Relaxed point defects in Ag2ZnSnTe4 (I-4)

Each is one defect in a periodic cell, named by the atoms that it adds and removes. Nearby atoms may have rearranged, and its site needn't be the most stable one. Unless it was free, the lattice is the bulk crystal's, which may come from another functional.

One Te vacancy (Ag12Sn6Te23Zn6, charge +2), relaxed in r2SCAN:
47
Lattice="-9.6444 3.2148 -6.23 -3.2148 9.6444 6.23 3.2148 9.6444 -6.23" pbc="T T T"
Ag -6.361 9.629 -9.402
Te -8 11.246 -7.789
Te -1.555 11.314 -7.774
Te -4.836 7.997 -7.75
Te -8.051 17.762 -7.731
Zn -6.318 6.358 -6.32
Ag -3.164 9.655 -6.277
Ag -9.609 9.599 -6.192
Ag -9.583 22.416 -6.193
Zn -6.89 12.511 -5.837
Te -4.757 4.829 -4.83
Te -7.857 7.932 -4.798
Te 1.564 11.234 -4.757
Te -4.865 11.295 -4.761
Te -4.929 17.759 -4.783
Te -1.566 8.005 -4.73
Te -1.563 14.327 -4.722
Te -8.083 14.478 -4.713
Te -7.89 20.814 -4.738
Ag -10.003 6.871 -3.551
Sn -6.395 3.296 -3.153
Ag -3.169 6.359 -3.178
Sn -6.392 9.604 -3.111
Sn -0.047 9.67 -3.083
Ag -3.267 12.845 -3.097
Ag -9.695 12.864 -3.095
Sn -6.409 16.063 -3.115
Sn -0.067 16.105 -3.127
Ag -3.246 19.23 -3.13
Te -4.668 8.069 -1.551
Te -1.658 4.769 -1.464
Te -8.057 11.204 -1.542
Te -1.695 11.218 -1.462
Te -11.227 14.504 -1.457
Te -4.755 14.533 -1.473
Te -1.699 17.658 -1.454
Zn -9.626 9.66 -0.13
Ag -6.328 12.774 -0.063
Zn -3.189 3.155 -0.044
Zn -3.204 9.633 0.019
Ag -0.062 12.901 -0.034
Zn -3.219 16.086 0.038
Ag -6.055 6.785 0.377
Te -1.657 8.066 1.492
Te -4.774 11.165 1.537
Te -1.673 14.533 1.513
Sn -3.213 12.861 3.138

One Te vacancy (Ag12Sn6Te23Zn6, charge +1, atomic moments summing to 0.7 μB), relaxed in r2SCAN:
47
Lattice="-9.6444 3.2148 -6.23 -3.2148 9.6444 6.23 3.2148 9.6444 -6.23" pbc="T T T"
Ag -6.337 9.643 -9.421
Sn -3.378 13.112 -9.209
Te -7.993 11.248 -7.79
Te -1.59 11.341 -7.825
Te -4.842 7.991 -7.746
Te -8.02 17.752 -7.722
Zn -6.284 6.332 -6.285
Ag -3.154 9.665 -6.3
Zn 0.006 12.754 -6.311
Ag -9.611 9.578 -6.212
Ag -9.573 22.403 -6.21
Zn -6.895 12.515 -5.828
Te -4.81 4.775 -4.796
Te -7.85 7.933 -4.803
Te 1.58 11.233 -4.777
Te -4.871 11.289 -4.766
Te -4.932 17.738 -4.785
Te -1.568 8.007 -4.736
Te -1.53 14.321 -4.746
Te -8.083 14.483 -4.707
Te -7.873 20.863 -4.705
Ag -9.984 6.853 -3.544
Ag -3.187 6.331 -3.207
Sn -6.403 9.608 -3.1
Sn -0.027 9.667 -3.106
Ag -3.248 12.848 -3.121
Ag -9.689 12.854 -3.087
Sn -6.401 16.062 -3.099
Sn -0.051 16.082 -3.119
Ag -3.254 19.256 -3.143
Te -4.658 8.068 -1.56
Te -1.663 4.749 -1.483
Te -8.063 11.195 -1.512
Te -1.681 11.207 -1.478
Te -11.219 14.513 -1.458
Te -4.737 14.521 -1.481
Te -1.69 17.654 -1.487
Zn -9.662 9.684 -0.061
Zn -3.177 9.619 0.018
Ag -6.333 12.78 -0.046
Ag -0.069 12.908 -0.036
Zn -3.219 16.103 0.023
Ag -6.052 6.78 0.371
Te -1.639 8.046 1.494
Te -4.745 11.155 1.514
Te -1.672 14.552 1.508
Sn -3.201 12.858 3.124

One Zn vacancy (Ag12Sn6Te24Zn5, charge -2), relaxed in r2SCAN:
47
Lattice="-9.6444 3.2148 -6.23 -3.2148 9.6444 6.23 3.2148 9.6444 -6.23" pbc="T T T"
Ag -6.402 12.863 -12.425
Ag -6.567 9.754 -9.251
Ag -6.323 15.96 -9.235
Te -4.885 8.059 -7.7
Te -1.56 11.319 -7.734
Te -7.99 17.707 -7.702
Te -7.93 11.509 -7.577
Te -4.956 14.194 -7.58
Ag -9.538 9.666 -6.32
Ag -3.32 15.996 -6.317
Zn -6.427 6.479 -6.228
Zn -0.006 12.838 -6.21
Ag -3.268 9.759 -6.116
Ag -9.626 15.998 -6.139
Te -5.107 11.373 -4.872
Te -7.796 14.361 -4.898
Te -4.854 4.876 -4.784
Te -1.575 7.991 -4.778
Te -7.999 7.954 -4.683
Te 1.538 11.295 -4.693
Te -1.568 14.419 -4.743
Te -4.89 17.723 -4.729
Te -7.959 20.84 -4.69
Ag -3.31 12.73 -3.255
Ag -9.536 12.977 -3.242
Sn -6.561 16.082 -3.162
Sn -6.452 3.309 -3.073
Ag -3.218 6.436 -3.128
Sn -6.347 9.647 -3.147
Sn 0.013 9.563 -3.068
Te -4.789 14.543 -1.587
Te -1.644 4.764 -1.475
Te -8.093 11.172 -1.539
Te -1.685 11.212 -1.534
Te -11.162 14.513 -1.513
Te -1.644 17.626 -1.481
Te -4.779 8.052 -1.447
Ag -6.405 12.844 -0.073
Zn -3.174 9.628 -0.014
Zn -9.641 9.652 0.008
Zn -3.26 16.057 -0.036
Te -1.615 8.071 1.485
Te -4.75 11.191 1.478
Te -1.666 14.548 1.491
Sn -3.192 6.417 3.115
Ag -6.438 9.643 3.107
Sn -3.203 12.861 3.116

One Sn vacancy (Ag12Sn5Te24Zn6, charge -4), relaxed in r2SCAN:
47
Lattice="-9.6444 3.2148 -6.23 -3.2148 9.6444 6.23 3.2148 9.6444 -6.23" pbc="T T T"
Ag -6.279 9.549 -9.239
Ag -6.477 16.049 -9.238
Te -7.951 11.284 -7.773
Te -1.594 11.282 -7.718
Te -4.87 14.39 -7.634
Te -7.996 17.774 -7.62
Zn -6.376 6.659 -6.298
Ag -3.401 9.553 -6.326
Zn -0.04 12.845 -6.232
Ag -9.628 22.46 -6.247
Zn -6.637 12.925 -6.11
Ag -9.556 15.909 -6.145
Ag -3.309 16.232 -6.141
Te -1.52 7.968 -4.871
Te -4.894 4.85 -4.836
Te -4.901 11.32 -4.759
Te -1.572 14.424 -4.752
Te -8.033 7.98 -4.661
Te 1.536 11.282 -4.722
Te -7.929 20.828 -4.745
Te -7.773 14.584 -4.57
Te -5.074 17.584 -4.561
Ag -9.563 13.002 -3.257
Ag -3.208 6.431 -3.235
Ag -3.322 19.176 -3.207
Sn -6.437 3.264 -3.115
Sn -0.052 9.577 -3.12
Sn -6.443 9.7 -3.107
Sn 0.021 16.059 -3.101
Ag -3.338 12.953 -3.023
Te -4.904 14.712 -1.665
Te -7.955 17.408 -1.646
Te -1.673 4.754 -1.517
Te -4.763 8.082 -1.532
Te -1.672 11.219 -1.528
Te -8.089 11.27 -1.5
Te -11.188 14.55 -1.455
Te -1.678 17.574 -1.479
Ag -6.229 12.913 -0.107
Zn -3.245 15.806 -0.096
Ag 0.005 6.44 -0.016
Zn -3.221 9.662 -0.021
Zn -9.403 9.591 0.105
Te -1.65 8.132 1.499
Te -4.788 11.151 1.535
Te -1.584 14.501 1.511
Sn -3.171 12.843 3.089

One Sn vacancy (Ag12Sn5Te24Zn6, charge -3, atomic moments summing to 0.7 μB), relaxed in r2SCAN:
47
Lattice="-9.6444 3.2148 -6.23 -3.2148 9.6444 6.23 3.2148 9.6444 -6.23" pbc="T T T"
Ag -6.29 9.56 -9.288
Ag -6.465 16.06 -9.245
Te -4.726 7.805 -7.842
Te -7.958 11.261 -7.776
Te -1.584 11.278 -7.734
Te -4.872 14.402 -7.629
Te -7.986 17.775 -7.626
Zn -6.357 6.603 -6.285
Ag -3.368 9.586 -6.295
Zn -0.048 12.846 -6.241
Ag -9.623 22.464 -6.241
Zn -6.645 12.929 -6.147
Ag -9.538 15.923 -6.143
Ag -3.317 16.249 -6.132
Te -4.892 4.838 -4.809
Te -1.526 7.982 -4.84
Te -4.921 11.332 -4.765
Te -1.582 14.434 -4.758
Te -7.922 20.818 -4.754
Te -8.018 7.969 -4.688
Te 1.546 11.299 -4.73
Te -7.778 14.561 -4.564
Te -5.09 17.573 -4.536
Ag -3.211 6.43 -3.221
Ag -9.572 12.989 -3.246
Ag -3.315 19.172 -3.225
Sn -6.455 3.255 -3.102
Sn -0.029 9.603 -3.127
Sn -6.445 9.682 -3.111
Ag -3.322 12.931 -3.064
Sn 0.021 16.057 -3.105
Te -4.91 14.672 -1.621
Te -1.678 4.758 -1.514
Te -4.768 8.076 -1.53
Te -1.665 11.235 -1.515
Te -8.093 11.257 -1.51
Te -11.185 14.546 -1.464
Te -1.675 17.594 -1.491
Ag -6.266 12.888 -0.074
Zn -3.249 15.882 -0.092
Ag -0.004 6.435 -0.005
Zn -3.222 9.656 -0.032
Zn -9.392 9.578 0.098
Te -1.654 8.131 1.497
Te -4.784 11.147 1.527
Te -1.595 14.493 1.487
Sn -3.183 12.846 3.093

One interstitial Te atom (Ag12Sn6Te25Zn6, charge -2), loosely relaxed in r2SCAN:
49
Lattice="-9.6444 3.2148 -6.23 -3.2148 9.6444 6.23 3.2148 9.6444 -6.23" pbc="T T T"
Ag -6.245 9.805 -9.411
Ag -6.525 15.976 -9.089
Te -8.036 11.138 -7.818
Te -8.053 17.87 -7.683
Te -1.639 11.38 -7.612
Te -5.106 8.259 -7.509
Te -4.883 14.392 -7.504
Zn -6.712 12.759 -6.28
Ag 3.101 9.679 -6.167
Zn 0.051 12.825 -6.185
Zn -6.56 6.642 -6.109
Ag -9.663 9.611 -6.136
Ag -3.225 9.689 -6.071
Te -8.179 14.451 -4.993
Te -4.825 4.924 -4.856
Te -1.487 14.56 -4.876
Te -1.432 7.932 -4.837
Te -5.02 11.361 -4.761
Te -4.932 17.949 -4.826
Te -7.908 21.018 -4.735
Te 1.488 11.293 -4.588
Te -8.139 7.971 -4.476
Sn -5.581 15.244 -4.012
Ag -3.5 13.284 -3.5
Ag -3.118 6.42 -3.221
Sn -6.386 3.413 -3.055
Sn -6.46 9.706 -3.062
Ag -9.647 13.067 -3.12
Sn -0.137 9.6 -2.992
Ag -3.444 19.16 -2.864
Te -1.939 11.337 -1.683
Te -4.654 8.162 -1.594
Te -1.659 4.762 -1.465
Te -8.095 11.36 -1.522
Te -1.708 17.559 -1.384
Te -11.2 14.552 -1.328
Te -6.407 15.709 -1.343
Te -4.168 13.777 -0.893
Ag -0.177 12.879 -0.252
Ag -6.4 6.712 -0.052
Zn -9.647 9.812 -0.055
Zn -3.216 9.748 0.02
Zn -2.976 15.824 0.175
Ag -6.404 12.473 0.347
Te -1.628 8.19 1.497
Te -1.388 14.422 1.716
Te -4.716 10.94 1.87
Sn -3.229 6.536 3.097
Sn -3.145 12.848 3.198

One interstitial Te atom (Ag12Sn6Te25Zn6, charge -1, atomic moments summing to 0.7 μB), loosely relaxed in r2SCAN:
49
Lattice="-9.6444 3.2148 -6.23 -3.2148 9.6444 6.23 3.2148 9.6444 -6.23" pbc="T T T"
Ag -6.29 9.819 -9.43
Ag -6.54 15.989 -9.129
Te -8.062 11.157 -7.824
Te -8.072 17.837 -7.691
Te -1.611 11.352 -7.638
Te -4.894 14.393 -7.559
Te -5.169 8.266 -7.516
Zn -6.674 12.759 -6.323
Ag 3.157 9.693 -6.175
Zn 0.042 12.832 -6.19
Zn -6.581 6.621 -6.071
Ag -9.678 9.637 -6.139
Ag -3.247 9.704 -6.117
Te -8.128 14.431 -4.974
Te -4.892 4.921 -4.764
Te -1.469 7.943 -4.831
Te -5.009 11.361 -4.772
Te -1.497 14.539 -4.85
Te -4.895 17.857 -4.823
Te -7.9 20.969 -4.752
Te 1.504 11.289 -4.626
Te -8.156 7.997 -4.489
Sn -5.603 15.248 -3.897
Ag -3.54 13.291 -3.447
Ag -3.121 6.411 -3.189
Sn -6.455 9.692 -3.062
Ag -9.594 13.021 -3.103
Sn -6.414 3.34 -3.039
Sn -0.117 9.613 -3.041
Ag -3.396 19.151 -2.911
Te -1.898 11.331 -1.709
Te -4.647 8.163 -1.59
Te -1.655 4.763 -1.453
Te -8.089 11.306 -1.477
Te -1.672 17.596 -1.39
Te -11.167 14.546 -1.349
Te -6.442 15.774 -1.302
Te -4.144 13.882 -0.856
Ag -0.165 12.846 -0.22
Ag -6.373 6.652 -0.091
Zn -9.655 9.726 -0.055
Zn -3.217 9.76 0.009
Zn -2.941 15.928 0.216
Ag -6.427 12.591 0.3
Te -1.629 8.211 1.503
Te -1.405 14.41 1.721
Te -4.742 10.993 1.805
Sn -3.224 6.539 3.092
Sn -3.164 12.83 3.219

One interstitial Ag atom (Ag13Sn6Te24Zn6, charge +1), relaxed in r2SCAN:
49
Lattice="-9.6444 3.2148 -6.23 -3.2148 9.6444 6.23 3.2148 9.6444 -6.23" pbc="T T T"
Ag -6.443 9.655 -9.391
Ag -6.493 16.076 -9.355
Sn -3.368 12.89 -9.33
Te -4.87 8.015 -7.767
Te -7.958 11.319 -7.749
Te -1.678 11.335 -7.65
Te -4.933 14.475 -7.679
Te -8.002 17.766 -7.727
Zn -6.503 6.547 -6.347
Zn -6.44 12.863 -6.22
Zn -0.008 12.873 -6.172
Ag -9.616 16.061 -6.248
Ag -3.226 16.094 -6.206
Ag -3.278 9.523 -6.104
Ag -9.538 9.749 -6.137
Te -5.007 4.887 -4.779
Te 1.549 11.284 -4.767
Te -8.003 20.827 -4.778
Te -1.543 7.921 -4.707
Te -7.985 7.97 -4.705
Te -4.872 11.323 -4.737
Te -7.978 14.417 -4.741
Te -1.563 14.434 -4.733
Te -4.861 17.767 -4.714
Ag -3.203 3.192 -3.219
Ag -3.206 6.292 -3.133
Sn -6.407 9.649 -3.115
Sn -0.001 9.639 -3.126
Ag -9.587 12.834 -3.12
Ag -3.233 12.887 -3.115
Sn -6.416 16.071 -3.12
Sn -0.025 16.103 -3.106
Te -4.767 8.023 -1.541
Te -8.054 11.187 -1.466
Te -1.647 11.212 -1.518
Te -11.159 14.479 -1.492
Te -4.792 14.517 -1.466
Te -1.705 17.671 -1.522
Te -1.546 4.755 -1.425
Zn -3.123 9.52 -0.157
Zn -9.63 9.632 -0.003
Zn -3.21 16.085 -0.028
Ag -6.419 12.846 0.079
Te -4.625 11.156 1.436
Te -1.627 14.536 1.437
Te -1.657 8.102 1.509
Ag -6.454 9.784 3.1
Sn -3.089 12.851 3.095
Ag -3.223 9.622 6.2

One interstitial Zn atom (Ag12Sn6Te24Zn7, charge +1, atomic moments summing to 0.7 μB), relaxed in r2SCAN:
49
Lattice="-9.6444 3.2148 -6.23 -3.2148 9.6444 6.23 3.2148 9.6444 -6.23" pbc="T T T"
Ag -6.306 9.62 -9.335
Sn -3.257 12.833 -9.333
Te -7.932 11.354 -7.803
Te -4.943 14.401 -7.753
Te -4.889 7.924 -7.687
Te -1.547 11.295 -7.737
Te -8.02 17.748 -7.71
Ag -3.286 9.683 -6.323
Zn -6.457 6.379 -6.197
Ag -9.612 16.105 -6.195
Zn -6.43 19.275 -6.24
Zn -0.135 12.829 -6.122
Zn -6.391 12.89 -6.133
Te 1.644 11.425 -4.871
Te -8.004 7.979 -4.784
Te -1.481 7.994 -4.769
Te -1.634 14.454 -4.757
Te -4.907 17.695 -4.768
Te -7.985 20.83 -4.78
Te -4.898 4.823 -4.733
Te -4.855 11.292 -4.729
Te -8.023 14.393 -4.725
Ag -3.159 6.385 -3.197
Sn -6.422 9.603 -3.151
Ag -9.646 12.717 -3.201
Ag -9.682 6.497 -3.127
Sn -0.026 9.955 -3.074
Ag -3.241 12.883 -3.128
Sn -6.454 16.06 -3.12
Ag -3.279 19.197 -3.113
Zn -0.112 6.495 -2.968
Te -4.744 8.033 -1.562
Te -1.646 4.642 -1.548
Te -8.08 11.141 -1.519
Te -11.112 14.411 -1.521
Te -4.841 14.469 -1.513
Te -1.651 17.609 -1.513
Te -1.821 11.39 -1.306
Ag 0.046 6.411 -0.183
Zn -3.271 16.049 -0.156
Ag -6.476 6.439 -0.099
Zn -3.261 9.61 -0.023
Ag -6.473 12.811 -0.004
Te -1.665 8.018 1.379
Te -4.877 11.078 1.459
Te -1.82 14.566 1.615
Sn -3.216 6.417 3.074
Sn -3.235 12.599 3.098
Ag -3.209 9.624 6.184

One interstitial Sn atom (Ag12Sn7Te24Zn6, charge +1, atomic moments summing to 0.7 μB), relaxed in r2SCAN:
49
Lattice="-9.6444 3.2148 -6.23 -3.2148 9.6444 6.23 3.2148 9.6444 -6.23" pbc="T T T"
Ag -6.465 9.669 -9.351
Sn -3.4 13.084 -9.173
Te -8.029 17.684 -7.772
Te -4.865 8.071 -7.729
Te -7.968 11.336 -7.698
Te -1.533 11.288 -7.624
Te -5.077 14.643 -7.495
Zn -6.375 6.481 -6.292
Zn -6.554 19.256 -6.325
Ag -9.603 3.244 -6.235
Ag -9.583 9.639 -6.223
Ag -3.181 9.617 -6.166
Zn 0.063 12.829 -6.195
Zn -6.498 12.903 -6.152
Ag -9.66 16.088 -6.197
Te -4.816 4.985 -4.792
Te -7.935 7.969 -4.754
Te -4.857 11.336 -4.778
Te -4.904 17.703 -4.76
Te -8.022 20.822 -4.758
Te -1.526 7.987 -4.691
Te 1.612 11.294 -4.724
Te -8.054 14.433 -4.666
Te -1.516 14.39 -4.749
Ag -9.639 6.472 -3.165
Sn -6.352 9.624 -3.179
Ag -3.18 12.83 -3.161
Ag -3.174 6.433 -3.098
Sn 0.036 9.669 -3.103
Ag -9.721 12.889 -3.105
Sn -6.48 16.085 -3.069
Ag -3.128 19.15 -3.017
Te -8.059 11.188 -1.579
Te -4.672 14.581 -1.568
Te -4.749 8.086 -1.5
Te -1.635 11.223 -1.491
Te -11.199 14.563 -1.472
Te -1.661 4.794 -1.439
Te -1.598 17.586 -1.417
Zn -3.109 9.567 -0.082
Ag -6.264 12.963 -0.063
Ag -6.335 6.435 0.028
Zn -3.221 16.092 0.049
Te -1.627 8.065 1.492
Te -4.657 11.138 1.488
Te -1.675 14.526 1.505
Sn -7.865 11.289 1.609
Sn -3.22 6.43 3.103
Sn -3.217 12.913 3.167

Te in place of one Ag atom (Ag11Sn6Te25Zn6, charge +3), loosely relaxed in r2SCAN:
48
Lattice="-9.6444 3.2148 -6.23 -3.2148 9.6444 6.23 3.2148 9.6444 -6.23" pbc="T T T"
Ag -6.426 9.601 -9.35
Te -6.422 16.076 -9.321
Te -4.874 7.995 -7.708
Te -7.955 11.271 -7.722
Te -1.532 11.272 -7.708
Te -4.743 14.273 -7.602
Te -8.139 17.851 -7.641
Zn -6.379 6.346 -6.304
Ag -3.192 9.62 -6.239
Zn -6.541 12.806 -6.127
Te -7.884 8.105 -4.857
Te -4.835 4.89 -4.762
Te -1.547 7.979 -4.766
Te 1.491 11.197 -4.828
Te -4.875 11.271 -4.77
Te -1.574 14.368 -4.75
Te -8.014 14.436 -4.732
Te -4.88 17.701 -4.733
Te -7.998 20.817 -4.724
Sn -6.33 3.151 -3.196
Ag -3.209 6.44 -3.133
Ag -9.651 12.888 -3.115
Ag -3.268 12.853 -3.133
Sn -6.439 16.063 -3.089
Sn -0.076 9.568 -3.018
Sn -6.382 9.718 -3.004
Te -1.628 4.8 -1.517
Te -4.729 8.091 -1.483
Te -8.119 11.239 -1.475
Te -1.701 11.221 -1.498
Te -11.216 14.516 -1.497
Te -4.775 14.505 -1.49
Te -1.683 17.63 -1.472
Zn -3.233 3.31 -0.101
Ag -6.367 6.469 0.019
Ag -0.062 6.488 -0.016
Zn -3.233 9.679 0.024
Ag -12.803 12.804 -0.046
Ag -6.407 12.845 -0.003
Ag -0.064 12.821 0.025
Zn -3.226 16.043 -0.006
Zn -9.563 9.685 0.066
Te -1.658 8.141 1.488
Te -4.777 11.204 1.505
Te -1.657 14.537 1.484
Sn -3.311 6.52 3.008
Ag -6.423 9.629 3.075
Sn -3.203 12.863 3.097

Te in place of one Ag atom (Ag11Sn6Te25Zn6, charge +1), loosely relaxed in r2SCAN:
48
Lattice="-9.6444 3.2148 -6.23 -3.2148 9.6444 6.23 3.2148 9.6444 -6.23" pbc="T T T"
Ag -6.422 9.652 -9.377
Te -7.078 15.607 -8.843
Te -4.836 8.019 -7.768
Te -7.966 11.286 -7.725
Te -1.514 11.318 -7.726
Te -4.726 14.248 -7.668
Te -8.324 17.961 -7.529
Ag -3.182 9.64 -6.254
Zn -6.376 6.519 -6.24
Ag -9.514 9.601 -6.164
Zn -6.441 12.794 -6.182
Te -4.807 4.886 -4.831
Te -1.623 7.906 -4.765
Te 1.407 11.119 -4.849
Te -4.799 11.327 -4.752
Te -4.845 17.745 -4.797
Te -7.889 7.962 -4.684
Te -7.93 14.409 -4.733
Te -1.555 14.45 -4.729
Te -7.942 20.84 -4.742
Sn -6.301 3.198 -3.228
Sn -6.369 9.663 -3.159
Ag -3.243 6.369 -3.096
Sn -0.115 9.509 -3.07
Ag -9.655 12.895 -3.127
Ag -3.209 12.9 -3.12
Sn -6.389 16.108 -3.138
Te -8.066 11.207 -1.553
Te -1.611 4.823 -1.455
Te -4.731 8.116 -1.513
Te -1.668 11.217 -1.519
Te -4.751 14.543 -1.514
Te -11.154 14.588 -1.496
Te -1.707 17.714 -1.477
Zn -3.254 3.348 -0.078
Ag -12.722 12.834 -0.09
Ag -6.383 12.828 -0.065
Ag -6.378 6.462 -0.046
Zn -9.573 9.685 -0.028
Zn -3.197 9.665 -0.021
Zn -3.214 16.074 -0.006
Ag -0.106 12.743 0.152
Te -1.601 8.127 1.423
Te -4.746 11.208 1.467
Te -1.699 14.537 1.522
Sn -3.282 6.607 3.027
Ag -6.433 9.685 3.058
Sn -3.237 12.866 3.133

Ag in place of one Te atom (Ag13Sn6Te23Zn6, charge +1), loosely relaxed in r2SCAN:
48
Lattice="-9.6444 3.2148 -6.23 -3.2148 9.6444 6.23 3.2148 9.6444 -6.23" pbc="T T T"
Ag -6.324 9.607 -9.427
Sn -3.501 13.076 -9.176
Ag -6.192 13.379 -8.719
Te -7.982 11.318 -7.827
Te -1.619 11.416 -7.768
Te -4.866 7.972 -7.712
Te -7.93 17.709 -7.722
Ag -3.168 9.663 -6.308
Zn -6.346 6.366 -6.221
Ag -9.53 22.38 -6.208
Ag -9.628 9.574 -6.148
Zn -6.711 12.68 -5.959
Te -1.599 7.957 -4.794
Te 1.576 11.189 -4.764
Te -4.862 11.305 -4.783
Te -4.94 4.776 -4.704
Te -7.894 7.952 -4.741
Te -1.476 14.341 -4.712
Te -8.032 14.5 -4.728
Te -4.865 17.73 -4.716
Te -7.827 20.785 -4.746
Ag -9.801 6.568 -3.343
Ag -3.233 6.342 -3.207
Sn -6.42 9.664 -3.09
Sn -0.146 9.654 -3.147
Ag -9.645 12.886 -3.094
Ag -3.263 12.884 -3.124
Sn -6.391 16.074 -3.07
Ag -3.251 19.344 -3.074
Te -4.669 8.113 -1.563
Te -1.614 4.801 -1.524
Te -8.064 11.226 -1.489
Te -1.69 11.241 -1.475
Te -11.204 14.523 -1.455
Te -1.636 17.639 -1.521
Te -4.773 14.502 -1.449
Zn -3.186 3.239 -0.103
Zn -9.568 9.617 -0.047
Zn -3.199 9.653 0.02
Ag -0.033 12.921 -0.04
Zn -3.187 16.091 -0.029
Ag -6.418 12.829 0.055
Ag -6.014 6.784 0.38
Te -1.62 8.105 1.49
Te -4.751 11.178 1.516
Te -1.663 14.546 1.49
Sn -3.168 6.43 3.12
Sn -3.183 12.848 3.111

Ag in place of one Te atom (Ag13Sn6Te23Zn6, charge -1), relaxed in r2SCAN:
48
Lattice="-9.6444 3.2148 -6.23 -3.2148 9.6444 6.23 3.2148 9.6444 -6.23" pbc="T T T"
Ag -6.471 9.714 -9.353
Te -1.58 11.393 -7.852
Te -4.864 8.072 -7.727
Te -7.934 11.409 -7.657
Te -7.999 17.66 -7.716
Ag -4.914 14.593 -7.597
Ag -3.165 9.768 -6.268
Zn -6.277 6.411 -6.24
Ag -9.508 9.588 -6.225
Zn -6.478 13.23 -6.199
Zn -6.489 19.29 -6.244
Ag -9.588 22.387 -6.247
Ag -3.098 16.153 -6.025
Te -4.702 4.842 -4.89
Te -4.987 11.412 -4.887
Te -1.597 8.019 -4.769
Te -1.519 14.273 -4.774
Te -4.951 17.702 -4.763
Te -7.894 7.881 -4.699
Te 1.593 11.219 -4.749
Te -7.922 20.824 -4.712
Te -8.178 14.435 -4.575
Ag -9.721 6.471 -3.212
Ag -3.26 12.762 -3.187
Sn -6.547 3.54 -3.117
Ag -3.183 6.374 -3.148
Sn -0.004 9.606 -3.101
Sn -6.359 9.661 -3.145
Sn -0.03 15.991 -3.128
Sn -6.495 16.073 -3.091
Ag -3.273 19.264 -3.141
Ag -9.762 12.755 -3.002
Te -4.735 14.52 -1.573
Te -1.616 4.77 -1.484
Te -4.749 8.009 -1.499
Te -8.072 11.132 -1.482
Te -1.704 11.155 -1.494
Te -1.676 17.6 -1.533
Te -11.215 14.553 -1.43
Zn -3.16 3.11 -0.096
Ag -6.299 12.756 -0.089
Zn -3.194 9.548 0.012
Ag -0.079 12.849 0.016
Zn -3.27 16.094 -0.017
Te -1.64 7.982 1.495
Te -4.721 11.129 1.497
Te -1.698 14.572 1.495
Sn -3.198 12.847 3.112

Ag in place of one Zn atom (Ag13Sn6Te24Zn5, charge -1), relaxed in r2SCAN:
48
Lattice="-9.6444 3.2148 -6.23 -3.2148 9.6444 6.23 3.2148 9.6444 -6.23" pbc="T T T"
Ag -6.432 12.839 -12.437
Ag -6.467 9.621 -9.398
Te -8.044 11.237 -7.789
Te -4.828 14.472 -7.773
Te -4.9 8.035 -7.709
Te -1.575 11.32 -7.735
Te -7.976 17.739 -7.723
Zn -6.43 6.459 -6.229
Ag -3.217 9.655 -6.219
Ag -6.446 12.846 -6.244
Zn -0.009 12.832 -6.221
Ag -9.625 16.097 -6.215
Ag -3.198 16.06 -6.221
Zn -6.424 19.289 -6.215
Te -4.849 4.876 -4.804
Te -1.576 7.97 -4.775
Te -7.966 8.022 -4.749
Te -4.819 11.272 -4.671
Te 1.538 11.291 -4.724
Te -1.544 14.398 -4.723
Te -8.042 14.456 -4.683
Te -4.89 17.713 -4.734
Te -7.963 20.843 -4.725
Ag -9.626 6.449 -3.153
Sn -6.422 3.276 -3.129
Ag -3.232 6.429 -3.141
Sn -6.373 9.641 -3.1
Sn -0.017 9.596 -3.121
Ag -3.173 12.827 -3.087
Ag -9.665 12.885 -3.083
Sn -6.495 16.09 -3.104
Sn 0.002 16.074 -3.106
Ag -3.238 19.285 -3.122
Te -1.698 4.753 -1.493
Te -4.742 8.07 -1.456
Te -8.086 11.177 -1.495
Te -1.62 11.179 -1.46
Te -11.231 14.543 -1.463
Te -4.775 14.538 -1.532
Te -1.667 17.624 -1.484
Ag -0.035 6.419 -0.027
Zn -3.198 9.642 0.01
Ag -6.394 12.839 -0.046
Zn -3.248 16.07 -0.017
Te -1.651 8.09 1.51
Te -4.769 11.183 1.493
Te -1.706 14.506 1.457
Sn -3.233 12.863 3.118

Ag in place of one Sn atom (Ag13Sn5Te24Zn6, charge -3), relaxed in r2SCAN:
48
Lattice="-9.6444 3.2148 -6.23 -3.2148 9.6444 6.23 3.2148 9.6444 -6.23" pbc="T T T"
Ag -6.337 9.589 -9.301
Ag -6.477 16.052 -9.259
Te -7.969 11.266 -7.766
Te -4.849 7.946 -7.704
Te -1.577 11.293 -7.701
Te -4.884 14.385 -7.655
Te -8.003 17.776 -7.663
Zn -6.417 6.577 -6.242
Ag -3.3 9.626 -6.219
Zn -0.006 12.841 -6.223
Zn -6.584 12.888 -6.168
Ag -9.624 22.469 -6.237
Te -4.903 4.855 -4.792
Te -1.513 7.964 -4.823
Te -1.56 14.405 -4.759
Te -8.042 7.981 -4.657
Te -4.918 11.346 -4.738
Te 1.55 11.277 -4.719
Te -7.966 14.469 -4.731
Te -4.887 17.707 -4.725
Te -7.941 20.823 -4.742
Ag -3.198 6.418 -3.209
Ag -9.621 12.926 -3.204
Sn -6.441 3.238 -3.103
Sn -0.029 9.589 -3.109
Sn -6.448 9.693 -3.109
Ag -3.284 12.93 -3.085
Ag -6.428 16.083 -3.116
Sn -0.004 16.067 -3.113
Ag -3.272 19.237 -3.131
Te -4.744 8.094 -1.553
Te -1.696 11.193 -1.553
Te -1.665 4.751 -1.51
Te -8.091 11.271 -1.506
Te -11.183 14.538 -1.458
Te -4.794 14.546 -1.496
Te -1.671 17.59 -1.47
Ag 0.001 6.426 -0.008
Ag -6.44 6.497 -0.005
Zn -9.488 9.626 0.043
Zn -3.216 9.649 -0.02
Ag 0.008 12.774 -0.026
Ag -6.322 12.851 0.005
Zn -3.212 15.9 -0.034
Te -1.667 8.104 1.487
Te -1.582 14.5 1.511
Te -4.751 11.14 1.55
Sn -3.166 12.849 3.098
